Relaxed structures: I-42d CuGaSe2(101) on P63/mmc BN(0001)

2 cells of CuGaSe2(101) on 12 of BN(0001), with [11-1] along [5-4-10]; the film is strained by −1.8% and −4.3% in the plane and +2.9% along its normal. The learned potential PET-MAD placed the film on the substrate, for up to three pairs of terminations. DFT then relaxed up to 6 Å on each side of the interface, with the rest of the substrate held and the rest of the film rigid, and the same atoms of each slab alone.

The interface (72 B, 20 Cu, 20 Ga, 72 N and 40 Se atoms), relaxed in r2SCAN+rVV10:
224
Lattice="-1.2511 6.5011 0 -10.0092 0 0 0 0 57.6" pbc="T T F"
N -8.742 0.723 6.598
N -6.239 0.723 6.598
N -3.737 0.723 6.598
N -1.235 0.723 6.598
B -9.992 1.445 6.599
B -7.49 1.445 6.599
B -4.988 1.445 6.599
B -2.486 1.445 6.599
N -9.993 2.89 6.598
N -7.49 2.89 6.598
N -4.988 2.89 6.598
N -2.486 2.89 6.598
B -8.741 3.612 6.599
B -6.239 3.612 6.599
B -3.737 3.612 6.599
B -1.234 3.612 6.599
N -8.742 5.057 6.598
N -6.239 5.057 6.598
N -3.737 5.057 6.598
N -1.235 5.057 6.598
B -9.992 5.779 6.599
B -7.49 5.779 6.599
B -4.988 5.779 6.599
B -2.486 5.779 6.599
B -8.768 0.713 9.921
B -6.265 0.713 9.921
B -3.763 0.713 9.921
B -1.261 0.713 9.921
N -10.019 1.436 9.921
N -7.517 1.436 9.921
N -5.014 1.436 9.921
N -2.512 1.436 9.921
B -10.019 2.88 9.921
B -7.516 2.88 9.921
B -5.014 2.88 9.921
B -2.512 2.88 9.921
N -8.768 3.603 9.921
N -6.266 3.603 9.921
N -3.763 3.603 9.921
N -1.261 3.603 9.921
B -8.768 5.047 9.921
B -6.265 5.047 9.921
B -3.763 5.047 9.921
B -1.261 5.047 9.921
N -10.019 5.77 9.921
N -7.517 5.77 9.921
N -5.014 5.77 9.921
N -2.512 5.77 9.921
N -8.758 0.722 13.29
N -6.256 0.722 13.29
N -3.753 0.722 13.29
N -1.251 0.722 13.29
B -10.009 1.445 13.29
B -7.507 1.445 13.29
B -5.005 1.445 13.29
B -2.502 1.445 13.29
N -10.009 2.889 13.29
N -7.507 2.889 13.29
N -5.005 2.889 13.29
N -2.502 2.889 13.29
B -8.758 3.612 13.29
B -6.256 3.612 13.29
B -3.753 3.612 13.29
B -1.251 3.612 13.29
N -8.758 5.056 13.29
N -6.256 5.056 13.29
N -3.753 5.056 13.29
N -1.251 5.056 13.29
B -10.009 5.779 13.29
B -7.507 5.779 13.29
B -5.005 5.779 13.29
B -2.502 5.779 13.29
B -8.758 0.722 16.526
B -6.256 0.722 16.526
B -3.753 0.722 16.526
B -1.251 0.722 16.526
N -10.009 1.445 16.526
N -7.507 1.445 16.526
N -5.005 1.445 16.526
N -2.502 1.445 16.526
B -10.009 2.889 16.526
B -7.507 2.889 16.526
B -5.005 2.889 16.526
B -2.502 2.889 16.526
N -8.758 3.612 16.526
N -6.256 3.612 16.526
N -3.753 3.612 16.526
N -1.251 3.612 16.526
B -8.758 5.056 16.526
B -6.256 5.056 16.526
B -3.753 5.056 16.526
B -1.251 5.056 16.526
N -10.009 5.779 16.526
N -7.507 5.779 16.526
N -5.005 5.779 16.526
N -2.502 5.779 16.526
N -8.763 0.785 19.847
N -6.261 0.785 19.849
B -10.014 1.508 19.849
B -7.512 1.508 19.849
B -5.01 1.508 19.85
N -10.015 2.953 19.85
N -7.512 2.953 19.85
N -5.01 2.953 19.849
N -2.507 2.952 19.85
B -8.763 3.675 19.849
B -6.261 3.674 19.849
B -3.758 3.674 19.85
B -1.256 3.675 19.849
N -8.763 5.12 19.848
N -3.759 5.119 19.85
N -1.256 5.12 19.848
B -10.014 5.842 19.849
B -7.511 5.842 19.849
B -2.508 5.842 19.849
N -3.759 0.786 19.851
N -1.256 0.785 19.85
B -2.507 1.507 19.85
N -6.26 5.119 19.85
B -5.01 5.842 19.85
N -5.032 1.585 23.148
N -3.781 3.753 23.144
N -10.037 5.92 23.111
B -8.785 0.863 23.16
B -6.283 0.863 23.168
B -3.78 0.864 23.17
B -1.278 0.864 23.183
N -10.036 1.585 23.184
N -7.534 1.585 23.184
N -2.529 1.586 23.177
B -10.036 3.03 23.181
B -7.534 3.031 23.181
B -5.032 3.031 23.153
B -2.53 3.031 23.165
N -8.785 3.753 23.179
N -6.283 3.753 23.172
N -1.278 3.753 23.173
B -8.785 5.198 23.151
B -6.283 5.198 23.179
B -3.781 5.197 23.174
B -1.278 5.198 23.151
N -7.534 5.92 23.174
N -5.031 5.92 23.188
N -2.529 5.92 23.181
Se -4.323 2.512 26.333
Se -9.944 5.787 26.336
Cu -6.473 2.572 26.898
Cu -2.09 5.837 26.884
Cu -4.882 0.628 27.581
Cu -10.507 3.898 27.576
Se -4.069 5.926 27.948
Se -8.453 2.68 27.957
Ga -8.47 0.294 28.484
Ga -4.09 3.541 28.471
Se -1.866 3.003 29.243
Se -7.498 6.254 29.254
Ga -1.944 0.666 29.851
Ga -7.571 3.917 29.856
Se -5.384 3.25 30.501
Se -11.02 6.497 30.508
Cu -5.511 0.975 31.145
Cu -1.135 4.218 31.14
Se -3.337 0.29 31.783
Se -8.967 3.54 31.783
Cu -9.065 1.246 32.396
Cu -4.686 4.497 32.396
Se -6.874 0.638 33.057
Se -2.495 3.889 33.057
Ga -2.589 1.585 33.682
Ga -8.219 4.835 33.682
Se -0.395 0.944 34.344
Se -6.025 4.194 34.344
Ga -6.151 1.891 34.995
Ga -1.772 5.141 34.995
Se -3.959 1.234 35.638
Se -9.589 4.484 35.638
Cu -9.741 2.196 36.253
Cu -5.362 5.447 36.253
Se -7.561 1.548 36.92
Se -3.182 4.798 36.92
Cu -3.28 2.504 37.533
Cu -8.91 5.755 37.533
Se -1.089 1.897 38.194
Se -6.719 5.147 38.194
Ga -6.813 2.843 38.819
Ga -2.434 6.094 38.819
Se -4.619 2.202 39.482
Se -10.249 5.452 39.482
Ga -10.375 3.149 40.132
Ga -5.996 6.4 40.132
Se -8.183 2.492 40.776
Se -3.804 5.743 40.776
Cu -8.335 0.204 41.391
Cu -3.956 3.455 41.391
Se -1.776 2.806 42.057
Se -7.406 6.057 42.057
Cu -1.874 0.512 42.671
Cu -7.504 3.763 42.671
Se -5.313 3.155 43.331
Se -10.943 6.406 43.331
Ga -5.407 0.851 43.957
Ga -1.028 4.101 43.957
Se -3.213 0.21 44.619
Se -8.844 3.46 44.619
Ga -8.97 1.157 45.269
Ga -4.591 4.407 45.269
Se -6.776 0.486 45.905
Se -2.397 3.736 45.905
Cu -2.476 1.444 46.528
Cu -8.106 4.694 46.528
Se -0.313 0.752 47.205
Se -5.943 4.002 47.205
Cu -6.202 1.705 47.878
Cu -1.823 4.956 47.878
Se -3.951 1.03 48.353
Se -9.582 4.281 48.353
Ga -9.512 1.977 49.155
Ga -5.133 5.228 49.155
Ga -2.736 2.413 49.818
Ga -8.366 5.663 49.818
Se -7.332 1.483 49.964
Se -2.953 4.734 49.964
Se -0.941 1.595 51.004
Se -6.571 4.845 51.004

The strained slab of I-42d CuGaSe2(101) alone (20 Cu, 20 Ga and 40 Se atoms), relaxed in r2SCAN+rVV10:
80
Lattice="-1.2511 6.5011 0 -10.0092 0 0 0 0 38.4" pbc="T T F"
Se -4.33 2.529 6.841
Se -9.96 5.779 6.841
Cu -6.446 2.597 7.513
Cu -2.067 5.847 7.513
Cu -4.864 0.662 8.139
Cu -10.494 3.912 8.139
Se -8.448 2.682 8.528
Se -4.069 5.933 8.529
Ga -8.465 0.285 9
Ga -4.086 3.536 9
Se -1.865 3 9.791
Se -7.495 6.25 9.791
Ga -1.927 0.666 10.421
Ga -7.557 3.916 10.421
Se -5.369 3.241 11.05
Se -10.999 6.492 11.05
Cu -5.509 0.963 11.691
Cu -1.13 4.214 11.691
Se -3.33 0.281 12.337
Se -8.96 3.531 12.337
Cu -9.058 1.237 12.951
Cu -4.679 4.488 12.951
Se -6.867 0.629 13.612
Se -2.488 3.88 13.612
Ga -2.582 1.576 14.237
Ga -8.212 4.826 14.237
Se -0.388 0.934 14.899
Se -6.018 4.185 14.899
Ga -6.144 1.882 15.55
Ga -1.765 5.132 15.55
Se -3.952 1.225 16.193
Se -9.582 4.475 16.193
Cu -9.734 2.187 16.808
Cu -5.355 5.438 16.808
Se -7.554 1.539 17.474
Se -3.175 4.789 17.474
Cu -3.273 2.495 18.088
Cu -8.903 5.746 18.088
Se -1.082 1.888 18.749
Se -6.712 5.138 18.749
Ga -6.806 2.834 19.374
Ga -2.427 6.085 19.374
Se -4.612 2.193 20.036
Se -10.242 5.443 20.036
Ga -10.368 3.14 20.687
Ga -5.989 6.391 20.687
Se -8.176 2.483 21.33
Se -3.797 5.734 21.33
Cu -8.329 0.195 21.945
Cu -3.95 3.446 21.945
Se -1.769 2.797 22.612
Se -7.399 6.048 22.612
Cu -1.867 0.503 23.225
Cu -7.497 3.754 23.225
Se -5.306 3.146 23.886
Se -10.937 6.396 23.886
Ga -5.4 0.842 24.512
Ga -1.021 4.092 24.512
Se -3.207 0.2 25.174
Se -8.837 3.451 25.174
Ga -8.963 1.148 25.824
Ga -4.584 4.398 25.824
Se -6.769 0.477 26.46
Se -2.39 3.727 26.46
Cu -2.469 1.435 27.083
Cu -8.099 4.685 27.083
Se -0.306 0.743 27.76
Se -5.936 3.993 27.76
Cu -6.195 1.696 28.433
Cu -1.816 4.947 28.433
Se -3.945 1.021 28.908
Se -9.575 4.272 28.908
Ga -9.505 1.968 29.71
Ga -5.126 5.218 29.71
Ga -2.729 2.403 30.372
Ga -8.359 5.654 30.372
Se -7.325 1.474 30.518
Se -2.946 4.725 30.518
Se -0.934 1.585 31.558
Se -6.564 4.836 31.558

The interface (72 B, 20 Cu, 20 Ga, 72 N and 40 Se atoms), relaxed in r2SCAN+rVV10:
224
Lattice="-1.2511 6.5011 0 -10.0092 0 0 0 0 57.6" pbc="T T F"
N -8.742 0.723 6.548
N -6.239 0.723 6.548
N -3.737 0.723 6.548
N -1.235 0.723 6.548
B -9.992 1.445 6.549
B -7.49 1.445 6.549
B -4.988 1.445 6.549
B -2.486 1.445 6.549
N -9.993 2.89 6.548
N -7.49 2.89 6.548
N -4.988 2.89 6.548
N -2.486 2.89 6.548
B -8.741 3.612 6.549
B -6.239 3.612 6.549
B -3.737 3.612 6.549
B -1.234 3.612 6.549
N -8.742 5.057 6.548
N -6.239 5.057 6.548
N -3.737 5.057 6.548
N -1.235 5.057 6.548
B -9.992 5.779 6.549
B -7.49 5.779 6.549
B -4.988 5.779 6.549
B -2.486 5.779 6.549
B -8.768 0.713 9.872
B -6.265 0.713 9.872
B -3.763 0.713 9.872
B -1.261 0.713 9.872
N -10.019 1.436 9.872
N -7.517 1.436 9.872
N -5.014 1.436 9.872
N -2.512 1.436 9.872
B -10.019 2.88 9.872
B -7.516 2.88 9.872
B -5.014 2.88 9.872
B -2.512 2.88 9.872
N -8.768 3.603 9.872
N -6.266 3.603 9.872
N -3.763 3.603 9.872
N -1.261 3.603 9.872
B -8.768 5.047 9.872
B -6.265 5.047 9.872
B -3.763 5.047 9.872
B -1.261 5.047 9.872
N -10.019 5.77 9.872
N -7.517 5.77 9.872
N -5.014 5.77 9.872
N -2.512 5.77 9.872
N -8.758 0.722 13.24
N -6.256 0.722 13.24
N -3.753 0.722 13.24
N -1.251 0.722 13.24
B -10.009 1.445 13.24
B -7.507 1.445 13.24
B -5.005 1.445 13.24
B -2.502 1.445 13.24
N -10.009 2.889 13.24
N -7.507 2.889 13.24
N -5.005 2.889 13.24
N -2.502 2.889 13.24
B -8.758 3.612 13.24
B -6.256 3.612 13.24
B -3.753 3.612 13.24
B -1.251 3.612 13.24
N -8.758 5.056 13.24
N -6.256 5.056 13.24
N -3.753 5.056 13.24
N -1.251 5.056 13.24
B -10.009 5.779 13.24
B -7.507 5.779 13.24
B -5.005 5.779 13.24
B -2.502 5.779 13.24
B -8.758 0.722 16.476
B -6.256 0.722 16.476
B -3.753 0.722 16.476
B -1.251 0.722 16.476
N -10.009 1.445 16.476
N -7.507 1.445 16.476
N -5.005 1.445 16.476
N -2.502 1.445 16.476
B -10.009 2.889 16.476
B -7.507 2.889 16.476
B -5.005 2.889 16.476
B -2.502 2.889 16.476
N -8.758 3.612 16.476
N -6.256 3.612 16.476
N -3.753 3.612 16.476
N -1.251 3.612 16.476
B -8.758 5.056 16.476
B -6.256 5.056 16.476
B -3.753 5.056 16.476
B -1.251 5.056 16.476
N -10.009 5.779 16.476
N -7.507 5.779 16.476
N -5.005 5.779 16.476
N -2.502 5.779 16.476
N -8.765 0.727 19.823
N -6.263 0.728 19.82
N -3.761 0.727 19.821
N -1.258 0.727 19.824
B -7.515 1.45 19.821
B -2.51 1.449 19.822
B -10.016 1.45 19.823
B -5.012 1.45 19.821
N -10.017 2.895 19.823
N -7.515 2.895 19.822
N -5.012 2.895 19.821
N -2.51 2.893 19.823
B -8.766 3.618 19.822
B -6.264 3.616 19.821
B -3.761 3.617 19.822
B -1.259 3.617 19.823
N -8.765 5.062 19.822
N -6.264 5.061 19.822
N -3.761 5.062 19.823
N -1.259 5.061 19.823
B -10.017 5.784 19.823
B -7.514 5.785 19.821
B -5.013 5.784 19.822
B -2.51 5.784 19.823
B -6.293 0.734 23.13
B -3.79 0.734 23.134
N -7.543 1.455 23.15
N -5.042 1.455 23.094
N -2.539 1.456 23.149
B -10.045 2.901 23.149
B -5.041 2.899 23.134
B -2.539 2.9 23.148
N -8.794 3.622 23.142
N -1.288 3.622 23.141
B -8.795 5.067 23.146
B -1.288 5.068 23.146
N -10.046 5.79 23.138
B -8.794 0.733 23.156
B -1.289 0.733 23.163
N -10.046 1.456 23.175
B -7.544 2.9 23.151
N -6.292 3.622 23.16
N -3.79 3.622 23.158
B -6.292 5.067 23.156
B -3.79 5.067 23.165
N -7.543 5.79 23.155
N -5.041 5.79 23.16
N -2.539 5.79 23.166
Se -10.381 4.534 26.35
Se -4.75 1.283 26.354
Se -8.126 1.556 27.328
Se -3.745 4.806 27.329
Ga -10.214 2.562 27.529
Ga -5.83 5.816 27.538
Ga -4.015 2.589 28.179
Ga -9.646 5.839 28.176
Se -1.871 1.788 28.987
Se -7.502 5.038 28.986
Cu -7.634 2.673 29.367
Cu -3.255 5.926 29.367
Se -5.402 2.183 30.128
Se -11.032 5.435 30.127
Cu -1.067 3.144 30.757
Cu -6.699 6.393 30.756
Se -8.897 2.47 31.407
Se -4.518 5.721 31.407
Ga -8.987 0.163 32.038
Ga -4.608 3.413 32.038
Se -2.414 2.772 32.7
Se -8.045 6.022 32.7
Ga -2.54 0.469 33.35
Ga -8.171 3.719 33.35
Se -5.978 3.062 33.994
Se -1.599 6.313 33.994
Cu -6.13 0.774 34.609
Cu -1.752 4.025 34.609
Se -3.95 0.126 35.275
Se -9.581 3.376 35.275
Cu -9.678 1.082 35.889
Cu -5.299 4.333 35.889
Se -7.487 0.474 36.55
Se -3.108 3.725 36.55
Ga -3.202 1.421 37.175
Ga -8.832 4.671 37.175
Se -1.009 0.78 37.837
Se -6.639 4.03 37.837
Ga -6.765 1.727 38.488
Ga -2.386 4.977 38.488
Se -4.572 1.07 39.131
Se -10.202 4.32 39.131
Cu -10.355 2.033 39.746
Cu -5.976 5.283 39.746
Se -8.175 1.384 40.413
Se -3.796 4.635 40.413
Cu -3.894 2.341 41.026
Cu -9.524 5.591 41.026
Se -1.703 1.733 41.687
Se -7.333 4.983 41.687
Ga -7.426 2.679 42.312
Ga -3.047 5.93 42.312
Se -5.233 2.038 42.974
Se -10.863 5.288 42.974
Ga -0.98 2.985 43.625
Ga -6.61 6.236 43.625
Se -8.797 2.328 44.268
Se -4.418 5.579 44.268
Cu -8.949 0.04 44.883
Cu -4.57 3.291 44.883
Se -2.39 2.642 45.55
Se -8.02 5.893 45.55
Cu -2.437 0.341 46.141
Cu -8.067 3.591 46.141
Se -5.889 2.971 46.845
Se -1.51 6.221 46.845
Ga -5.972 0.665 47.442
Ga -1.593 3.915 47.442
Se -9.405 3.193 48.072
Se -5.026 6.444 48.072
Ga -9.601 0.905 48.883
Ga -5.222 4.155 48.883
Se -7.346 0.138 49.35
Se -2.967 3.388 49.35
Cu -2.517 1.017 49.712
Cu -8.147 4.268 49.712
Cu -6.841 2.11 50.322
Cu -2.462 5.361 50.322
Se -0.615 0.891 51.044
Se -6.245 4.141 51.044

The strained slab of I-42d CuGaSe2(101) alone (20 Cu, 20 Ga and 40 Se atoms), relaxed in r2SCAN+rVV10:
80
Lattice="-1.2511 6.5011 0 -10.0092 0 0 0 0 38.4" pbc="T T F"
Se -4.743 1.293 6.831
Se -10.374 4.543 6.831
Se -8.123 1.571 7.872
Se -3.744 4.822 7.872
Ga -10.209 2.586 8.038
Ga -5.83 5.837 8.037
Ga -4.019 2.592 8.674
Ga -9.649 5.843 8.674
Se -1.868 1.801 9.486
Se -7.499 5.052 9.487
Cu -7.618 2.694 9.901
Cu -3.239 5.945 9.901
Se -5.387 2.186 10.638
Se -11.017 5.436 10.638
Cu -1.059 3.145 11.261
Cu -6.689 6.396 11.262
Se -8.89 2.47 11.926
Se -4.511 5.72 11.925
Ga -8.968 0.16 12.551
Ga -4.589 3.41 12.551
Se -2.395 2.769 13.213
Se -8.026 6.02 13.213
Ga -2.521 0.466 13.864
Ga -8.152 3.716 13.864
Se -5.959 3.059 14.507
Se -1.58 6.31 14.507
Cu -6.112 0.772 15.122
Cu -1.733 4.022 15.122
Se -3.931 0.123 15.788
Se -9.562 3.374 15.788
Cu -9.659 1.079 16.402
Cu -5.28 4.33 16.402
Se -7.469 0.472 17.063
Se -3.09 3.722 17.063
Ga -3.183 1.418 17.688
Ga -8.813 4.669 17.688
Se -0.99 0.777 18.35
Se -6.62 4.027 18.35
Ga -6.746 1.724 19.001
Ga -2.367 4.975 19.001
Se -4.553 1.067 19.644
Se -10.183 4.318 19.644
Cu -10.336 2.03 20.259
Cu -5.957 5.28 20.259
Se -8.156 1.381 20.926
Se -3.777 4.632 20.926
Cu -3.875 2.338 21.539
Cu -9.505 5.588 21.539
Se -1.684 1.73 22.2
Se -7.314 4.981 22.2
Ga -7.408 2.676 22.825
Ga -3.029 5.927 22.825
Se -5.214 2.035 23.488
Se -10.844 5.286 23.488
Ga -0.961 2.982 24.138
Ga -6.591 6.233 24.138
Se -8.778 2.325 24.781
Se -4.399 5.576 24.781
Cu -8.93 0.038 25.396
Cu -4.551 3.288 25.396
Se -2.371 2.64 26.063
Se -8.001 5.89 26.063
Cu -2.418 0.338 26.654
Cu -8.048 3.588 26.654
Se -5.87 2.968 27.358
Se -1.491 6.219 27.358
Ga -5.953 0.662 27.955
Ga -1.574 3.912 27.955
Se -9.386 3.19 28.585
Se -5.007 6.441 28.585
Ga -9.582 0.902 29.396
Ga -5.203 4.153 29.396
Se -7.327 0.135 29.863
Se -2.948 3.386 29.863
Cu -2.498 1.014 30.225
Cu -8.128 4.265 30.225
Cu -6.823 2.108 30.835
Cu -2.443 5.358 30.835
Se -0.596 0.888 31.557
Se -6.226 4.139 31.557
